Relaxed surfaces of W2Si3O12 (R-3c)

Miller indices refer to the conventional cell with roughly a = 8.7 Å, c = 22.1 Å. A slab's termination, or an adsorbate's site, needn't be the most stable one. Unless it was free, the lattice is the bulk crystal's, which may come from another functional.

A (10-14) slab (72 O, 18 Si and 12 W atoms), relaxed in r2SCAN with the first 34 atoms held:
102
Lattice="8.7126 0 0 0 12.5008 0 0 0 27.609" pbc="T T F"
O 0.968 5.396 11.849
O 7.745 11.647 11.849
Si 6.283 3.659 12.19
Si 2.43 9.91 12.19
O 0.968 1.922 12.531
O 7.745 8.172 12.531
O 7.193 2.691 13.098
O 5.335 4.571 13.14
O 1.519 8.941 13.098
O 3.378 10.822 13.14
Si 1.215 5.353 13.439
Si 7.498 11.603 13.439
O 2.813 5.358 13.721
O 5.899 11.609 13.721
O 8.148 0.418 14.132
O 0.551 4.04 14.093
O 0.565 6.669 14.132
O 8.161 10.29 14.093
W 0 2.208 14.158
W 0 8.458 14.158
O 3.792 0.472 14.727
W 4.356 4.933 14.7
O 4.921 6.722 14.727
W 4.356 11.183 14.7
O 3.805 3.101 14.765
O 4.908 9.351 14.765
O 1.543 1.782 15.138
O 7.17 8.032 15.138
Si 3.141 1.788 15.42
Si 5.571 8.038 15.42
O 7.734 2.569 15.718
O 0.978 8.819 15.718
O 5.876 4.45 15.76
O 2.837 10.7 15.76
O 4.066 1.618 8.279
O 4.646 7.869 8.279
O 7.854 4.883 8.755
O 0.859 11.134 8.755
O 5.143 5.276 8.868
O 3.57 11.526 8.868
O 1.973 5.464 9.08
O 6.739 11.715 9.08
O 6.022 2.852 9.158
O 2.69 9.102 9.158
Si 6.404 4.368 9.364
Si 2.308 10.619 9.364
Si 3.658 5.264 9.585
Si 5.055 11.514 9.585
W 4.34 2.011 9.921
W 4.372 8.262 9.921
W 0.467 5.198 10.049
W 8.245 11.449 10.049
O 3.493 3.775 10.076
O 5.22 10.026 10.076
O 0.143 0.725 10.233
O 8.57 6.975 10.233
O 0.679 3.337 10.293
O 8.034 9.587 10.293
O 5.037 0.315 10.514
O 3.675 6.566 10.514
O 2.619 1.469 10.585
O 6.094 7.72 10.585
Si 1.115 1.872 10.922
Si 7.597 8.123 10.922
O 6.932 4.598 10.984
O 1.781 10.849 10.984
O 5.254 2.628 11.549
O 3.458 8.878 11.549
O 3.411 5.242 16.314
O 5.301 11.492 16.314
Si 6.582 3.29 16.634
Si 2.131 9.541 16.634
O 2.907 1.717 17.061
O 5.806 7.967 17.061
O 5.561 2.207 17.234
O 3.152 8.457 17.234
O 7.215 4.101 17.878
Si 3.317 5.26 17.932
O 1.497 10.352 17.878
Si 5.396 11.51 17.932
O 0.726 0.38 18.191
Si 1.641 1.729 18.212
O 0.812 3.106 18.156
O 7.987 6.63 18.191
Si 7.072 7.979 18.212
O 7.9 9.356 18.156
O 1.751 5.514 18.293
O 6.961 11.765 18.293
O 3.916 3.891 18.506
O 4.796 10.142 18.506
O 4.595 0.215 18.603
W 0.03 4.881 18.597
O 4.118 6.466 18.603
W 8.682 11.131 18.597
W 4.427 2.081 18.838
W 4.285 8.331 18.838
O 2.667 1.764 19.494
O 6.045 8.014 19.494
O 5.424 2.315 20.176
O 3.288 8.565 20.176
O 8.565 4.781 20.26
O 0.148 11.032 20.26

A (11-20) slab (72 O, 18 Si and 12 W atoms), relaxed in r2SCAN with the first 38 atoms held:
102
Lattice="8.9644 0 0 0.4964 12.4909 0 0 0 27.8325" pbc="T T F"
O 1.586 1.364 11.75
O 7.626 4.881 11.75
O 3.909 8.436 11.726
O 5.8 10.3 11.726
Si 0.372 9.368 12.134
Si 4.854 9.368 12.637
O 6.069 1.364 13.02
O 3.144 4.881 13.02
O 8.391 8.436 13.044
O 1.318 10.3 13.044
Si 1.305 1.381 13.348
Si 7.908 4.864 13.348
O 8.678 1.4 13.595
O 0.534 4.845 13.595
O 5.768 8.419 13.585
O 3.941 10.317 13.585
O 1.945 0.039 13.999
O 2.011 2.667 14.012
O 7.202 3.579 14.012
O 7.268 6.207 13.999
W 7.064 1.75 14.563
W 2.148 4.495 14.563
W 7.312 7.996 14.563
W 2.397 10.741 14.563
O 2.193 6.284 15.128
O 2.259 8.912 15.115
O 7.45 9.824 15.115
O 7.516 12.452 15.128
O 5.52 2.174 15.542
O 3.693 4.072 15.542
O 8.927 7.646 15.531
O 0.782 11.091 15.531
Si 1.553 7.626 15.778
Si 8.156 11.11 15.778
O 8.143 2.191 16.083
O 1.07 4.055 16.083
O 6.317 7.609 16.106
O 3.392 11.127 16.106
O 0.171 3.197 6.954
Si 0.669 3.601 8.333
O 2.175 4.415 8.406
O 3.585 2.195 8.736
O 1.785 7.519 8.716
O 7.881 11.114 8.688
O 5.097 4.377 8.906
Si 3.58 3.824 8.972
O 4.415 7.552 9.171
O 5.272 11.215 9.176
O 8.219 4.155 9.259
O 1.103 2.364 9.433
Si 3.772 11.019 9.449
Si 5.925 7.638 9.516
O 2.91 9.756 9.527
O 2.851 12.329 9.51
O 6.798 6.331 9.57
O 6.732 8.95 9.615
W 2.662 7.867 10.123
W 7.045 10.843 10.137
W 2.554 1.547 10.18
W 6.669 4.507 10.189
O 3.219 3.638 10.646
O 6.52 0.138 10.736
O 6.279 2.75 10.738
O 2.77 6.126 10.784
O 4.156 1.176 11.16
O 1.227 8.385 11.187
O 8.495 10.362 11.187
Si 5.753 1.359 11.424
O 5.212 5.191 11.381
Si 3.642 4.999 11.516
Si 4.607 3.123 16.506
Si 0.124 3.122 17.016
O 1.564 7.6 17.392
O 8.147 11.136 17.392
O 4.226 1.933 17.581
O 4.987 4.313 17.581
Si 6.269 7.677 17.75
Si 3.441 11.059 17.751
O 1.104 2.204 17.905
O 8.11 4.041 17.906
O 4.738 7.897 18.266
O 6.983 9.022 18.262
O 2.727 9.713 18.261
O 4.972 10.839 18.265
O 6.881 6.341 18.41
O 2.828 12.395 18.409
O 6.145 0.3 18.5
O 3.067 5.945 18.5
W 2.919 7.852 18.646
W 6.792 10.884 18.646
Si 5.263 1.557 18.894
Si 3.95 4.688 18.895
W 2.362 1.644 19.215
W 6.851 4.602 19.216
O 6.248 2.757 19.308
O 2.965 3.488 19.308
O 4.086 1.21 19.954
O 5.126 5.034 19.955
O 2.472 7.904 20.273
O 7.239 10.833 20.272
O 1.397 1.476 20.576
O 7.815 4.77 20.577

A (01-15) slab (72 O, 18 Si and 12 W atoms), relaxed in r2SCAN with the first 38 atoms held:
102
Lattice="8.7126 0 0 4.3563 14.6014 0 0 0 26.2542" pbc="T T F"
Si 5.571 6.245 11.099
O 7.17 6.506 11.204
O 10.256 12.908 11.216
Si 11.854 13.17 11.321
O 1.519 0.837 11.498
O 9.691 5.664 11.701
O 4.908 2.532 11.774
O 7.745 0.015 11.984
W 8.713 7.241 11.979
O 8.148 11.449 12.077
Si 1.927 4.432 12.169
O 3.792 12.017 12.26
W 8.713 1.624 12.358
O 7.745 8.85 12.353
O 0.978 3.201 12.636
O 4.908 6.333 12.563
O 10.232 8.027 12.839
Si 7.498 10.296 13.016
O 7.17 2.358 13.133
O 5.899 10.558 13.121
Si 5.571 2.62 13.238
O 2.837 4.889 13.415
O 3.378 9.716 13.618
O 8.161 6.584 13.691
O 5.324 4.066 13.901
W 4.356 11.293 13.897
O 0.565 0.899 13.994
Si 11.142 8.484 14.086
O 4.921 1.467 14.178
W 4.356 5.675 14.275
O 5.324 12.901 14.271
O 8.161 10.384 14.481
O 3.378 7.252 14.553
O 11.55 12.079 14.756
Si 5.571 14.348 14.934
O 2.813 0.008 15.039
O 5.899 6.41 15.05
Si 7.498 6.672 15.155
O 4.181 7.461 7.23
O 4.361 13.577 7.204
O 5.867 11.418 7.67
O 8.889 1.751 7.989
O 10.752 8.891 8.538
O 7.8 9.402 8.523
W 5.175 12.944 8.52
O 3.668 3.97 8.588
W 3.7 7.972 8.751
Si 6.424 10.297 8.806
O 8.684 12.741 8.774
O 5.019 9.402 8.899
O 9.653 4.181 9.035
O 6.017 2.46 9.09
Si 8.883 2.742 9.13
O 2.597 6.363 9.109
O 6.251 14.293 9.075
Si 2.439 4.778 9.284
Si 9.282 9.228 9.286
O 3.449 1.639 9.83
O 3.899 12.913 9.864
W 4.706 3.084 9.954
O 6.718 11.386 9.967
O 4.78 7.254 10.134
O 9.543 10.585 10.062
O 9.167 7.962 10.309
Si 2.617 0.398 10.398
W 8.67 12.276 10.431
O 5.46 4.753 10.466
O 8.34 2.424 10.613
O 2.798 4.205 10.83
O 7.814 13.84 11.088
O 9.611 13.678 15.166
O 10.271 8.711 15.424
O 4.729 10.493 15.641
W 4.399 0.64 15.823
O 7.609 8.163 15.789
O 3.902 4.955 15.945
Si 10.452 12.518 15.856
O 8.289 5.663 16.12
O 3.526 2.332 16.193
O 6.351 1.531 16.288
W 8.363 9.833 16.3
O 0.457 0.004 16.39
O 9.62 11.278 16.424
Si 3.787 3.688 16.968
Si 10.63 8.138 16.97
O 10.472 6.553 17.145
Si 4.186 10.174 17.125
O 3.415 8.735 17.219
O 7.052 10.456 17.165
O 11.174 13.225 17.179
Si 6.645 2.62 17.448
O 8.05 3.514 17.355
O 4.385 0.176 17.48
W 9.369 4.944 17.503
O 5.269 3.514 17.732
O 2.316 4.026 17.716
O 9.401 8.947 17.667
W 12.251 14.574 17.734
O 4.18 11.165 18.265
O 7.202 1.499 18.584
O 8.887 5.455 19.024
O 4.352 13.941 19.051
